Relaxed surfaces of Nb20Sc4S41 (R3m)

Miller indices refer to the conventional cell with roughly a = 6.7 Å, c = 99.5 Å. A slab's termination, or an adsorbate's site, needn't be the most stable one. Unless it was free, the lattice is the bulk crystal's, which may come from another functional.

A (0001) slab (20 Nb, 41 S and 4 Sc atoms), relaxed in r2SCAN+rVV10 with the first 44 atoms held:
65
Lattice="6.6924 0 0 -3.3462 5.7958 0 0 0 45.5679" pbc="T T F"
Sc 3.346 1.932 12.269
S 1.657 0.957 13.908
S 5.035 0.957 13.908
S 0 3.864 13.88
S 3.346 3.882 13.908
Nb 3.346 1.932 15.466
Nb 0 1.997 15.465
Nb -1.617 4.797 15.465
Nb 1.617 4.797 15.465
S 1.657 0.957 17.023
S 5.035 0.957 17.023
S 3.346 3.883 17.023
S 0 3.864 17.05
Sc 3.346 1.932 18.665
S 0 0 20.279
S -1.657 2.907 20.305
S 1.657 2.907 20.305
S 0 5.777 20.305
Nb 0 1.868 21.864
Nb 3.346 1.932 21.864
Nb -1.728 4.862 21.864
Nb 1.728 4.862 21.864
S 0 0 23.449
S -1.657 2.907 23.422
S 1.657 2.907 23.422
S 0 5.777 23.422
Sc 3.346 1.932 25.064
S 1.657 0.956 26.702
S 5.036 0.956 26.702
S 0 3.864 26.676
S 3.346 3.883 26.702
Nb 3.346 1.932 28.262
Nb 0 1.995 28.261
Nb -1.618 4.798 28.261
Nb 1.618 4.798 28.261
S 1.655 0.956 29.821
S 5.037 0.956 29.821
S 0 3.864 29.848
S 3.346 3.884 29.821
Sc 3.346 1.932 31.442
S -1.669 2.9 33.102
S 1.669 2.9 33.102
S 0 5.791 33.102
S 0 0 33.215
S 0 0 7.468
S -1.657 2.907 7.523
S 1.657 2.907 7.523
S 0 5.778 7.523
Nb 0 1.862 9.049
Nb 3.346 1.932 9.018
Nb -1.733 4.865 9.049
Nb 1.733 4.865 9.049
S -1.666 2.902 10.61
S 1.666 2.902 10.61
S 0 5.788 10.61
S 0 0 10.652
Nb 3.346 1.932 34.71
Nb 0 1.992 34.688
Nb -1.621 4.8 34.688
Nb 1.621 4.8 34.688
S 0 0 36.191
S 3.346 0.004 36.252
S 1.677 2.896 36.252
S 5.015 2.896 36.252
S 0 0 38.13
